Relaxed point defects in Mg6NbSb2N9 (C2/m)

Each is one defect in a periodic cell, named by the atoms that it adds and removes. Nearby atoms may have rearranged, and its site needn't be the most stable one. Unless it was free, the lattice is the bulk crystal's, which may come from another functional.

One N vacancy (Mg24N35Nb4Sb8, charge +3), loosely relaxed in r2SCAN+rVV10:
71
Lattice="0 -9.2996 0 6.2511 -4.6498 5.0783 -3.5964 0 10.1512" pbc="T T T"
Mg -0.003 -6.198 0.043
Mg 0.021 -9.202 0.059
N 0.869 -7.678 1.344
N 0.995 -4.649 1.312
N 0.857 -1.607 1.32
Sb 1.746 -6.192 2.546
Sb 1.797 -3.099 2.55
Mg 1.742 -9.301 2.552
Nb -0.915 -7.76 2.613
N 2.711 -10.892 3.724
N 2.642 -4.668 3.739
N 0.08 -3.056 3.719
N -0.123 -9.303 3.759
N 2.654 -7.691 3.767
N 0.03 -6.25 3.752
Mg -1.601 -3.139 4.94
Mg -1.78 -6.136 5.048
Mg 0.881 -10.824 5.055
Mg 3.549 -9.314 5.133
Mg 0.863 -7.78 5.098
Mg 3.539 -6.161 5.102
Mg 0.914 -4.654 5.058
Mg 3.597 -3.12 5.08
N 4.411 -10.887 6.403
N 1.815 -9.296 6.41
N -0.961 -7.691 6.418
N 4.412 -7.692 6.399
N 1.743 -6.258 6.427
N -0.862 -4.651 6.397
N 4.564 -4.654 6.385
N 1.734 -3.04 6.41
N -1.027 -1.657 6.398
Nb 5.36 -6.177 7.548
Sb 2.667 -10.856 7.575
Mg 0.008 -9.284 7.586
Mg 5.356 -9.3 7.593
Sb 2.672 -7.743 7.624
Sb 0.003 -6.212 7.612
Mg 2.669 -4.647 7.6
Sb -0.037 -3.1 7.585
Mg -2.623 -4.724 7.731
Nb -2.612 -1.354 7.772
N 3.598 -12.331 8.819
N 0.88 -10.931 8.784
N -1.752 -6.292 8.826
N 0.798 -4.637 8.807
N -1.81 -3.07 8.765
N -1.863 -9.316 8.879
N 3.462 -9.282 8.862
N 0.929 -7.687 8.851
N 3.601 -6.3 8.853
Mg 1.663 -9.449 10.02
Mg 1.726 -6.043 10.061
Mg -0.908 -4.646 10.138
Mg -3.584 -3.144 10.15
Mg 1.77 -3.141 10.108
Mg -0.904 -7.758 10.163
Mg 4.441 -4.705 10.153
Mg -0.924 -1.575 10.182
N 2.617 -10.876 11.466
N 0.121 -9.263 11.471
N 0.009 -6.29 11.491
N 2.755 -4.704 11.48
N -0.038 -3.034 11.483
Nb 3.534 -12.286 12.612
Sb 0.848 -10.869 12.704
Mg 0.882 -4.653 12.685
Sb 0.724 -7.752 12.801
N 1.838 -6.327 13.826
N 1.83 -12.326 13.898
N 1.71 -9.285 13.851

One N vacancy (Mg24N35Nb4Sb8, charge -3), loosely relaxed in r2SCAN+rVV10:
71
Lattice="0 -9.2996 0 6.2511 -4.6498 5.0783 -3.5964 0 10.1512" pbc="T T T"
Mg 0.005 -0.015 0.041
N 0.908 -7.681 1.296
N 0.963 -4.649 1.31
N 0.907 -1.621 1.287
Mg 1.771 -9.298 2.475
Sb 1.738 -6.221 2.548
Sb 1.74 -3.074 2.543
Nb -0.889 -7.993 2.599
Nb -0.895 -1.307 2.6
N 2.724 -10.905 3.718
N 2.716 -7.687 3.727
N 2.624 -4.649 3.716
N 0.063 -6.243 3.79
N 0.068 -3.045 3.791
Mg -1.772 -6.182 5.04
Mg 0.892 -4.648 5.038
Mg -1.756 -3.121 5.021
Mg 3.607 -12.422 5.095
Mg 0.893 -10.848 5.091
Mg 3.562 -9.302 5.105
Mg 6.203 -7.755 5.145
Mg 0.885 -7.74 5.092
Mg 3.607 -6.175 5.1
Mg 6.202 -10.841 5.153
N 4.461 -4.647 6.278
N 4.384 -10.878 6.375
N 1.806 -9.301 6.399
N -0.954 -7.674 6.411
N 4.381 -7.727 6.377
N 1.732 -6.245 6.429
N -0.831 -4.644 6.411
N 1.73 -3.054 6.429
N -0.952 -1.613 6.416
Sb 2.716 -10.862 7.599
Mg 0.001 -9.296 7.606
Mg 5.339 -9.3 7.607
Sb 2.714 -7.733 7.601
Sb -0.007 -6.209 7.625
Mg -2.698 -4.661 7.618
Mg 2.679 -4.65 7.619
Sb -0.003 -3.098 7.633
Nb -2.697 -7.786 7.655
N 3.56 -12.335 8.844
N 0.885 -10.899 8.809
N -1.906 -9.294 8.836
N 0.89 -7.699 8.815
N 3.561 -6.261 8.848
N -1.752 -6.243 8.817
N 0.815 -4.653 8.846
N -1.753 -3.057 8.813
N 3.482 -9.297 8.856
Mg 1.797 -12.404 10.146
Mg 1.785 -6.179 10.13
Mg -0.925 -4.647 10.145
Mg 4.426 -4.637 10.124
Mg 1.773 -9.3 10.155
Mg -0.936 -7.76 10.171
Mg -0.948 -1.536 10.154
N 2.608 -10.89 11.485
N 0.054 -9.288 11.461
N 2.616 -7.691 11.484
N -0.032 -6.252 11.493
N 2.763 -4.645 11.472
N -0.04 -3.044 11.491
Sb 0.87 -10.848 12.669
Sb 0.857 -7.739 12.69
Nb 3.549 -6.216 12.655
Mg 0.853 -4.652 12.695
N 1.818 -12.326 13.893
N 1.686 -9.295 13.892
N 1.821 -6.274 13.897

One N vacancy (Mg24N35Nb4Sb8, charge -1), loosely relaxed in r2SCAN+rVV10:
71
Lattice="0 -9.2996 0 6.2511 -4.6498 5.0783 -3.5964 0 10.1512" pbc="T T T"
N 0.913 -7.699 1.308
N 0.99 -4.64 1.339
N 0.844 -1.631 1.333
Mg 1.786 -9.276 2.527
Sb 1.809 -6.222 2.517
Nb -0.882 -1.416 2.503
Sb 1.779 -3.099 2.591
N -0.076 -9.336 3.741
N 2.694 -7.683 3.747
N 0.042 -6.262 3.736
N 2.704 -10.916 3.79
N 2.613 -4.643 3.798
N 0.077 -3.072 3.817
Mg 3.73 -12.415 5.016
Mg 0.805 -10.738 5.045
Mg 0.788 -4.751 5.013
Mg -1.78 -3.151 5.047
Mg 3.56 -9.293 5.096
Mg 0.853 -7.767 5.075
Mg 6.223 -7.779 5.088
Mg 3.58 -6.179 5.069
N 1.765 -9.209 6.349
N -0.924 -4.756 6.328
N -1.034 -1.533 6.348
N 4.533 -10.92 6.368
N -0.965 -7.692 6.405
N 4.405 -7.715 6.409
N 1.737 -6.174 6.425
N 4.526 -4.654 6.384
Nb 5.323 -12.267 7.619
Sb 2.598 -10.852 7.575
Mg -0.021 -9.28 7.637
Mg 5.35 -9.248 7.604
Sb 2.671 -7.727 7.59
Sb -0.048 -6.193 7.631
Mg -2.691 -4.697 7.594
Sb 0.044 -3.115 7.578
Nb -2.607 -1.612 7.592
Mg 2.707 -4.706 7.725
N 3.661 -12.382 8.826
N -1.91 -9.305 8.834
N 3.464 -9.322 8.784
N 0.912 -7.679 8.801
N 3.624 -6.292 8.823
N -1.74 -6.228 8.834
N -1.722 -3.059 8.786
N 0.856 -10.83 8.9
N 0.87 -4.684 8.883
Mg -3.58 -9.292 10.129
Mg -3.517 -6.188 10.118
Mg -0.891 -4.647 10.136
Mg 4.444 -4.646 10.135
Mg 1.747 -3.102 10.15
Mg -0.918 -10.825 10.158
Mg 4.378 -10.833 10.167
Mg 1.749 -9.302 10.161
Mg -0.936 -7.758 10.15
Mg 1.787 -6.18 10.164
N 2.592 -10.906 11.488
N 0.033 -9.288 11.507
N 2.614 -7.696 11.481
N -0.029 -6.247 11.504
N 2.718 -4.608 11.451
N -0.078 -3.038 11.528
Nb 3.552 -12.509 12.624
Sb 0.878 -10.854 12.689
Sb 0.882 -7.732 12.707
Mg 0.891 -4.663 12.704
N 1.819 -12.329 13.895
N 1.69 -9.299 13.907
N 1.792 -6.271 13.909

One N vacancy (Mg24N35Nb4Sb8, charge -2, atomic moments summing to 0.9 μB), loosely relaxed in r2SCAN+rVV10:
71
Lattice="0 -9.2996 0 6.2511 -4.6498 5.0783 -3.5964 0 10.1512" pbc="T T T"
Mg 0.015 -9.311 0.022
N 0.902 -7.689 1.3
N 0.959 -4.648 1.312
N 0.902 -1.61 1.294
Mg 1.795 -9.297 2.483
Sb 1.74 -6.214 2.544
Sb 1.744 -3.079 2.54
Nb -0.914 -1.376 2.583
N 2.721 -10.91 3.726
N 2.714 -7.681 3.732
N 2.616 -4.649 3.732
N 0.051 -6.26 3.778
N 0.054 -3.03 3.779
Mg -1.772 -3.127 5.039
Mg 0.9 -10.855 5.097
Mg 6.223 -10.839 5.129
Mg 3.565 -9.301 5.095
Mg 6.223 -7.756 5.126
Mg 0.892 -7.735 5.098
Mg -1.788 -6.178 5.059
Mg 3.602 -6.173 5.09
Mg 0.891 -4.65 5.051
Mg 3.602 -3.125 5.085
N 4.501 -4.648 6.289
N 4.4 -10.894 6.403
N 1.818 -9.301 6.392
N -0.953 -7.68 6.406
N 4.398 -7.708 6.405
N 1.737 -6.244 6.433
N -0.833 -4.645 6.406
N 1.738 -3.053 6.432
N -0.953 -1.613 6.41
Sb 2.707 -10.858 7.606
Mg -0.008 -9.298 7.604
Mg 5.341 -9.299 7.609
Nb -2.701 -7.79 7.641
Sb 2.705 -7.739 7.606
Sb -0.014 -6.207 7.622
Mg -2.698 -4.662 7.618
Mg 2.676 -4.65 7.624
Sb -0.006 -3.099 7.626
Nb 5.336 -12.572 7.657
N 3.564 -12.332 8.845
N 0.892 -10.9 8.803
N -1.903 -9.293 8.83
N 0.896 -7.699 8.808
N 3.565 -6.265 8.846
N -1.753 -6.242 8.815
N 0.816 -4.652 8.842
N -1.754 -3.053 8.812
N 3.477 -9.298 8.852
Mg 1.779 -6.175 10.138
Mg -0.922 -4.647 10.142
Mg 4.422 -4.639 10.125
Mg -0.941 -10.829 10.151
Mg 1.771 -9.299 10.161
Mg -0.932 -7.762 10.163
Mg 1.788 -3.11 10.151
N 2.607 -10.891 11.482
N 0.058 -9.288 11.463
N 2.615 -7.691 11.482
N -0.042 -6.252 11.499
N 2.758 -4.646 11.475
N -0.047 -3.043 11.496
Sb 0.871 -10.85 12.673
Sb 0.86 -7.739 12.69
Nb 3.548 -6.215 12.663
Mg 0.851 -4.651 12.698
N 1.819 -12.327 13.891
N 1.686 -9.295 13.897
N 1.82 -6.272 13.894

One Nb vacancy (Mg24N36Nb3Sb8, charge -5), loosely relaxed in r2SCAN+rVV10:
71
Lattice="0 -9.2996 0 6.2511 -4.6498 5.0783 -3.5964 0 10.1512" pbc="T T T"
Mg 0.008 -9.176 0.117
N 1.043 -7.69 1.21
N 0.959 -4.643 1.289
N 0.854 -1.614 1.321
Mg 1.713 -9.246 2.516
Mg -0.899 -4.691 2.539
Nb -0.896 -1.258 2.534
Sb 1.621 -6.285 2.555
Sb 1.732 -3.118 2.575
N 2.704 -10.918 3.712
N 2.718 -7.711 3.731
N 2.652 -4.66 3.718
N 0.049 -3.082 3.763
N -0.018 -9.423 3.85
N 0.108 -6.132 3.862
Mg -1.697 -6.257 4.902
Mg 0.801 -7.787 4.99
Mg 0.915 -4.638 5.044
Mg -1.74 -3.122 5.02
Mg 3.538 -9.285 5.11
Mg 6.194 -7.775 5.129
Mg 3.575 -6.204 5.07
Mg 0.877 -1.554 5.082
Mg 3.651 -12.435 5.165
Mg 6.148 -10.908 5.254
N 4.343 -10.781 6.291
N 4.47 -4.771 6.305
N 1.802 -9.3 6.427
N -0.96 -7.687 6.392
N 4.407 -7.728 6.399
N 1.749 -6.266 6.442
N -0.824 -4.639 6.421
N 1.736 -3.06 6.421
N -0.959 -1.637 6.427
Sb 2.83 -10.936 7.601
Mg 0.018 -9.311 7.593
Sb 2.721 -7.765 7.578
Nb -2.698 -7.725 7.614
Sb 0.009 -6.204 7.591
Mg -2.697 -4.643 7.613
Mg 2.74 -4.599 7.64
Sb 0.001 -3.088 7.642
Nb -2.696 -1.508 7.611
N 0.865 -10.887 8.814
N -1.918 -9.3 8.832
N 0.907 -7.693 8.806
N 3.597 -6.262 8.831
N -1.728 -6.249 8.777
N 0.805 -4.671 8.843
N -1.759 -3.059 8.835
N 3.411 -12.339 8.944
N 3.493 -9.295 8.865
Mg 4.445 -13.825 10.035
Mg 1.786 -9.329 10.149
Mg -0.899 -7.744 10.149
Mg 1.808 -6.18 10.137
Mg -0.952 -10.828 10.167
Mg -0.93 -4.68 10.156
Mg 1.756 -3.095 10.156
N 2.584 -10.9 11.527
N 0.053 -9.318 11.461
N 2.618 -7.709 11.472
N -0.006 -6.236 11.486
N 2.773 -4.649 11.474
N -0.052 -3.042 11.497
Sb 0.847 -10.854 12.713
Sb 0.857 -7.733 12.661
Mg 0.84 -4.664 12.708
N 1.813 -12.339 13.913
N 1.68 -9.286 13.882
N 1.816 -6.286 13.879

One Nb vacancy (Mg24N36Nb3Sb8, charge -4, atomic moments summing to 0.7 μB), loosely relaxed in r2SCAN+rVV10:
71
Lattice="0 -9.2996 0 6.2511 -4.6498 5.0783 -3.5964 0 10.1512" pbc="T T T"
Mg 0.007 -9.179 0.102
N 1.033 -7.691 1.202
N 0.96 -4.645 1.294
N 0.85 -1.609 1.327
Mg 1.721 -9.246 2.507
Sb 1.67 -6.29 2.505
Sb 1.733 -3.111 2.568
N 2.71 -10.926 3.733
N 2.715 -7.707 3.729
N 2.622 -4.675 3.721
N -0.013 -9.416 3.846
N 0.087 -6.15 3.813
N 0.054 -3.088 3.771
Mg -1.732 -6.241 4.944
Mg 0.819 -7.794 5
Mg -1.754 -3.117 5.027
Mg 3.539 -9.274 5.095
Mg 6.208 -7.771 5.121
Mg 3.572 -6.205 5.061
Mg 0.917 -4.624 5.068
Mg 0.883 -1.554 5.095
Mg 3.64 -12.437 5.161
Mg 6.176 -10.896 5.218
N 4.36 -10.795 6.331
N 4.468 -4.76 6.308
N 1.826 -9.313 6.426
N -0.951 -7.685 6.395
N 4.406 -7.729 6.395
N 1.741 -6.272 6.418
N -0.824 -4.648 6.409
N 1.738 -3.059 6.426
N -0.957 -1.639 6.426
Sb 2.796 -10.94 7.64
Mg 0.015 -9.314 7.594
Mg 5.348 -9.324 7.611
Sb 2.72 -7.761 7.585
Nb -2.698 -7.703 7.616
Sb 0.012 -6.198 7.596
Nb 5.35 -5.902 7.609
Mg -2.697 -4.632 7.613
Mg 2.732 -4.596 7.649
Sb -0.007 -3.095 7.646
Nb -2.695 -1.496 7.611
N 0.868 -10.889 8.813
N -1.916 -9.303 8.825
N 0.907 -7.693 8.798
N -1.735 -6.25 8.779
N 3.599 -6.257 8.823
N 0.808 -4.672 8.842
N -1.757 -3.066 8.837
N 3.492 -9.295 8.863
N 3.423 -12.339 8.955
Mg 4.448 -13.828 10.048
Mg -0.899 -7.754 10.142
Mg 1.808 -6.183 10.138
Mg -0.926 -4.674 10.149
Mg 1.782 -9.323 10.154
Mg 1.757 -3.105 10.163
Mg -0.952 -1.533 10.164
N 2.589 -10.901 11.526
N 0.048 -9.318 11.461
N 2.615 -7.716 11.468
N -0.007 -6.238 11.486
N 2.774 -4.652 11.48
N -0.052 -3.043 11.505
Sb 0.842 -10.846 12.708
Sb 0.864 -7.742 12.658
Mg 0.841 -4.665 12.71
N 1.804 -12.338 13.909
N 1.68 -9.294 13.895
N 1.813 -6.287 13.878

One Sb vacancy (Mg24N36Nb4Sb7, charge -5), loosely relaxed in r2SCAN+rVV10:
71
Lattice="0 -9.2996 0 6.2511 -4.6498 5.0783 -3.5964 0 10.1512" pbc="T T T"
N 0.842 -7.689 1.337
N 0.817 -1.649 1.328
N 0.964 -4.665 1.371
Mg 1.897 -9.231 2.535
Sb 2.021 -6.28 2.496
Mg -0.879 -4.599 2.527
Sb 1.798 -3.106 2.544
Nb -0.824 -7.607 2.625
N 2.698 -10.904 3.744
N -0.125 -9.307 3.771
N -0.018 -6.23 3.768
N 2.66 -4.663 3.767
N 0.076 -3.081 3.754
N 2.513 -7.685 3.861
Mg 3.579 -9.209 4.972
Mg 6.144 -7.835 4.997
Mg 3.645 -6.263 4.964
Mg 0.914 -4.672 5.046
Mg 0.88 -10.841 5.068
Mg 0.861 -7.764 5.108
Mg -1.738 -3.092 5.051
Mg 3.627 -3.135 5.058
Mg -1.801 -0.026 5.134
N 4.411 -10.943 6.434
N 1.852 -9.307 6.399
N -0.923 -7.685 6.393
N 4.4 -7.723 6.398
N 1.73 -6.24 6.446
N -0.815 -4.662 6.381
N 4.549 -4.682 6.375
N 1.781 -3.056 6.408
N -0.868 -1.603 6.371
Sb 2.663 -10.861 7.615
Mg -0.051 -9.326 7.596
Sb 2.69 -7.74 7.598
Sb -0.036 -6.215 7.619
Nb 5.365 -6.053 7.561
Mg 2.673 -4.647 7.629
Sb -0.046 -3.077 7.581
Nb -2.731 -7.88 7.761
N 3.59 -12.347 8.834
N 0.913 -10.935 8.782
N -1.832 -9.254 8.846
N 3.483 -9.31 8.814
N 0.935 -7.697 8.807
N -1.761 -6.255 8.788
N 3.619 -6.267 8.792
N 0.81 -4.631 8.802
N -1.77 -3.055 8.815
Mg -0.93 -4.639 10.122
Mg -0.942 -1.533 10.124
Mg 1.776 -12.406 10.185
Mg 4.377 -10.829 10.23
Mg -3.55 -9.317 10.168
Mg 1.742 -9.225 10.25
Mg -3.571 -6.185 10.166
Mg 1.713 -6.216 10.224
Mg -0.798 -7.78 10.251
N -0.076 -9.411 11.339
N -0.082 -6.093 11.332
N 2.601 -10.865 11.447
N 2.786 -7.705 11.375
N 2.743 -4.656 11.458
N -0.031 -3.028 11.532
Sb 0.872 -10.657 12.635
Mg 0.876 -4.694 12.647
Mg 3.467 -9.323 12.711
Nb 3.281 -6.378 12.673
N 1.835 -12.389 13.908
N 1.768 -9.462 14.037
N 1.884 -6.159 13.975

One Sb vacancy (Mg24N36Nb4Sb7, charge -4, atomic moments summing to 0.7 μB), loosely relaxed in r2SCAN+rVV10:
71
Lattice="0 -9.2996 0 6.2511 -4.6498 5.0783 -3.5964 0 10.1512" pbc="T T T"
N 0.852 -7.69 1.336
N 0.834 -1.642 1.326
N 0.98 -4.67 1.368
Sb 1.978 -6.276 2.525
Mg -0.878 -4.6 2.526
Mg 1.868 -9.241 2.562
Nb -0.842 -7.612 2.619
Sb 1.787 -3.104 2.551
N 2.709 -10.907 3.738
N -0.125 -9.313 3.771
N -0.009 -6.233 3.76
N 2.666 -4.659 3.76
N 0.072 -3.079 3.754
N 2.52 -7.691 3.852
Mg 3.585 -9.208 4.98
Mg 6.143 -7.827 4.995
Mg 3.647 -6.265 4.966
Mg 0.913 -4.67 5.045
Mg 0.877 -10.841 5.072
Mg 0.861 -7.769 5.105
Mg -1.738 -3.094 5.05
Mg 3.62 -3.138 5.065
Mg -1.801 -0.031 5.128
N 4.414 -10.942 6.432
N 1.852 -9.306 6.397
N -0.935 -7.686 6.394
N 4.406 -7.721 6.399
N 1.731 -6.241 6.441
N -0.811 -4.663 6.382
N 4.552 -4.677 6.374
N 1.78 -3.051 6.413
N -0.874 -1.603 6.375
Sb 2.658 -10.855 7.615
Mg -0.044 -9.327 7.593
Sb 2.687 -7.74 7.594
Sb -0.031 -6.213 7.615
Nb 5.358 -6.053 7.567
Mg 2.67 -4.644 7.625
Sb -0.045 -3.072 7.578
Nb -2.706 -7.891 7.735
N 3.591 -12.343 8.837
N 0.906 -10.922 8.798
N 3.486 -9.31 8.811
N 0.93 -7.695 8.81
N -1.753 -6.253 8.789
N 3.615 -6.265 8.791
N 0.807 -4.629 8.81
N -1.775 -3.059 8.806
N -1.831 -9.247 8.861
Mg -0.944 -4.639 10.101
Mg -0.975 -1.537 10.096
Mg 1.778 -12.4 10.179
Mg 4.383 -10.822 10.227
Mg -3.555 -9.311 10.168
Mg 1.766 -9.236 10.236
Mg -0.838 -7.764 10.208
Mg -3.561 -6.188 10.168
Mg 1.727 -6.207 10.201
N -0.051 -9.403 11.384
N 2.769 -7.712 11.369
N -0.079 -6.114 11.359
N 2.598 -10.865 11.456
N 2.743 -4.655 11.457
N -0.048 -3 11.505
Sb 0.921 -10.709 12.708
Mg 3.476 -9.324 12.707
Nb 3.281 -6.389 12.658
Mg 0.887 -4.7 12.67
N 1.829 -12.38 13.895
N 1.779 -9.453 14.045
N 1.883 -6.158 13.966

One interstitial N atom (Mg24N37Nb4Sb8, charge +1, atomic moments summing to 1.5 μB), loosely relaxed in r2SCAN+rVV10:
73
Lattice="0 -9.2996 0 6.2511 -4.6498 5.0783 -3.5964 0 10.1512" pbc="T T T"
Mg 0.003 -3.091 0.008
Mg -0.006 -0.051 0.026
N 0.856 -7.663 1.331
N 0.965 -4.64 1.309
N 0.854 -1.601 1.333
Mg 1.757 -9.282 2.532
Sb 1.762 -3.103 2.53
Sb 1.789 -6.18 2.557
Nb -0.907 -1.556 2.581
N 2.706 -7.684 3.732
N 0.079 -6.213 3.732
N 0.042 -3.024 3.746
N 2.649 -10.892 3.768
N -0.106 -9.271 3.752
N 2.635 -4.628 3.756
Mg -1.579 -6.16 4.953
Mg 0.877 -10.793 5.09
Mg 6.241 -10.795 5.084
Mg 3.564 -9.263 5.108
Mg -1.787 -9.233 5.078
Mg 0.891 -7.755 5.057
Mg 3.601 -6.154 5.061
Mg 0.935 -4.617 5.06
Mg -1.776 -3.148 5.052
Mg 3.57 -3.115 5.093
N 4.422 -10.875 6.388
N 1.824 -9.27 6.379
N 4.432 -7.661 6.377
N -0.966 -7.649 6.409
N 1.76 -6.231 6.411
N -0.739 -4.585 6.404
N 4.557 -4.622 6.385
N 1.779 -3.009 6.424
N -0.942 -1.592 6.407
Nb 5.354 -12.451 7.557
Sb 2.694 -10.823 7.606
Mg 0.011 -9.281 7.575
Mg 5.361 -9.295 7.577
Sb 2.674 -7.714 7.556
Sb -0.014 -6.183 7.598
Mg 2.687 -4.627 7.602
Sb 0.032 -3.056 7.618
Mg -2.606 -4.554 7.716
Nb -2.628 -7.889 7.779
N 3.502 -9.223 8.738
N 3.627 -12.292 8.824
N 0.929 -10.874 8.816
N 0.9 -7.653 8.791
N -1.778 -6.219 8.789
N 3.62 -6.245 8.809
N 0.835 -4.645 8.832
N -1.725 -3.016 8.825
N -1.875 -9.283 8.889
Mg 1.681 -9.136 10.028
Mg 1.787 -6.136 10.115
Mg -0.905 -4.628 10.148
Mg 1.757 -3.226 10.068
Mg -0.917 -10.824 10.161
Mg -0.924 -7.723 10.194
N 3.038 -10.235 11.122
N 2.375 -11.221 11.506
N 0.061 -9.29 11.477
N 2.611 -7.621 11.456
N -0.045 -6.244 11.494
N 2.782 -4.646 11.474
N -0.084 -3.038 11.523
Nb 3.534 -6.248 12.593
Sb 0.855 -7.726 12.695
Mg 0.879 -4.641 12.697
Sb 0.735 -10.857 12.778
N 1.811 -12.324 13.909
N 1.697 -9.304 13.86
N 1.821 -6.265 13.9

One interstitial N atom (Mg24N37Nb4Sb8, charge +3), loosely relaxed in r2SCAN+rVV10:
73
Lattice="0 -9.2996 0 6.2511 -4.6498 5.0783 -3.5964 0 10.1512" pbc="T T T"
N 0.839 -1.626 1.341
N 0.829 -7.632 1.385
N 0.968 -4.669 1.363
Sb 1.95 -6.2 2.42
Mg 1.768 -9.292 2.541
Sb 1.803 -3.088 2.529
Nb -0.872 -1.672 2.631
N -0.147 -6.176 3.62
N 2.697 -10.915 3.744
N 2.649 -7.658 3.738
N 2.574 -4.671 3.744
N -0.1 -9.25 3.751
N 0.045 -3.063 3.78
N -0.018 -6.14 4.777
Mg 3.585 -12.384 5.043
Mg 0.882 -10.809 5.13
Mg 6.235 -10.796 5.104
Mg 3.579 -9.32 5.101
Mg -1.785 -9.233 5.08
Mg 3.564 -6.197 5.074
Mg -1.808 -3.167 5.116
Mg 1.001 -7.969 5.181
Mg 1.049 -4.419 5.228
N 4.517 -4.673 6.334
N 4.427 -10.896 6.419
N 1.868 -9.322 6.443
N -0.934 -7.665 6.393
N 4.414 -7.673 6.42
N -0.833 -4.609 6.448
N -0.941 -1.61 6.423
N 1.798 -6.259 6.467
N 1.767 -3.008 6.466
Nb 5.275 -12.616 7.44
Mg 5.282 -9.245 7.483
Sb 2.69 -10.865 7.646
Mg -0.004 -9.306 7.645
Sb -0.009 -6.205 7.626
Sb 2.669 -7.755 7.656
Mg 2.654 -4.656 7.683
Mg -2.706 -4.642 7.658
Sb -0.008 -3.071 7.692
Nb -2.741 -7.769 7.763
N 3.644 -12.328 8.827
N 0.925 -10.902 8.838
N -1.894 -9.292 8.847
N 0.911 -7.693 8.819
N -1.756 -6.263 8.832
N 3.633 -6.267 8.839
N 0.832 -4.655 8.844
N -1.756 -3.05 8.848
N 3.509 -9.311 8.852
Mg -0.882 -7.796 10.14
Mg 1.791 -6.167 10.142
Mg -0.901 -4.626 10.107
Mg -3.573 -3.104 10.118
Mg -0.941 -10.828 10.158
Mg 1.728 -9.285 10.182
Mg 1.76 -3.137 10.196
Mg 4.151 -10.836 10.312
N 2.556 -10.889 11.529
N 0.011 -9.272 11.495
N 2.625 -7.693 11.495
N 0.022 -6.26 11.452
N 2.776 -4.644 11.489
N -0.049 -3.048 11.521
Nb 3.569 -6.179 12.595
Sb 0.848 -10.823 12.672
Sb 0.897 -7.756 12.707
Mg 0.903 -4.658 12.694
N 1.803 -12.345 13.917
N 1.667 -9.3 13.924
N 1.796 -6.28 13.899
Mg 2.652 -4.777 15.195

One interstitial N atom (Mg24N37Nb4Sb8, charge -1), loosely relaxed in r2SCAN+rVV10:
73
Lattice="0 -9.2996 0 6.2511 -4.6498 5.0783 -3.5964 0 10.1512" pbc="T T T"
N 0.831 -7.666 1.336
N 0.96 -4.623 1.333
N 0.827 -1.605 1.351
Mg 1.776 -9.278 2.547
Sb 1.778 -6.188 2.536
Nb -0.89 -7.772 2.602
Sb 1.779 -3.091 2.575
N 2.682 -10.888 3.742
N 2.686 -7.676 3.741
N 0.049 -6.201 3.708
N -0.125 -9.272 3.762
N 2.618 -4.633 3.768
N 0.032 -3.023 3.751
Mg 6.226 -13.885 5.062
Mg 3.597 -12.391 5.079
Mg 0.824 -10.789 5.095
Mg 6.224 -10.822 5.081
Mg 3.549 -9.28 5.09
Mg 0.849 -7.717 5.094
Mg 3.577 -6.151 5.06
Mg 0.877 -4.608 5.074
N -0.927 -7.03 6.261
N 4.396 -10.864 6.405
N 1.823 -9.263 6.406
N 4.409 -7.675 6.406
N 1.803 -6.202 6.425
N 4.558 -4.622 6.401
N -0.818 -4.521 6.422
N 1.736 -3.007 6.432
N -0.989 -1.642 6.431
N -1.079 -8.379 6.478
Nb -2.619 -7.616 7.53
Nb 5.358 -6.207 7.545
Sb 2.668 -10.843 7.579
Mg 5.355 -9.282 7.583
Sb 2.655 -7.714 7.611
Mg -2.696 -4.578 7.615
Mg 2.688 -4.61 7.605
Sb -0.064 -3.04 7.636
Mg 0.025 -9.378 7.745
Sb 0.056 -6.051 7.684
N 3.607 -12.303 8.83
N 0.925 -10.901 8.835
N 3.458 -9.258 8.807
N 0.886 -7.663 8.792
N -1.758 -6.262 8.845
N 3.586 -6.266 8.822
N -1.921 -9.36 8.919
N 0.851 -4.599 8.873
N -1.758 -3.072 8.872
Mg 4.38 -10.617 10.031
Mg 4.341 -4.786 10.081
Mg -3.57 -3.121 10.105
Mg 1.737 -9.274 10.193
Mg -0.97 -7.783 10.165
Mg 4.423 -7.738 10.187
Mg 1.756 -6.202 10.197
Mg -0.926 -4.619 10.17
Mg 1.771 -3.127 10.159
Mg -0.977 -1.539 10.192
N 2.575 -10.89 11.458
N 0.004 -9.29 11.49
N 2.579 -7.729 11.485
N -0.082 -6.252 11.496
N 2.636 -4.713 11.473
N -0.081 -3.023 11.51
Sb 0.861 -10.852 12.704
Sb 0.88 -7.728 12.69
Nb 3.538 -6.027 12.706
Mg 0.872 -4.624 12.707
N 1.799 -12.316 13.889
N 1.671 -9.293 13.917
N 1.779 -6.264 13.919
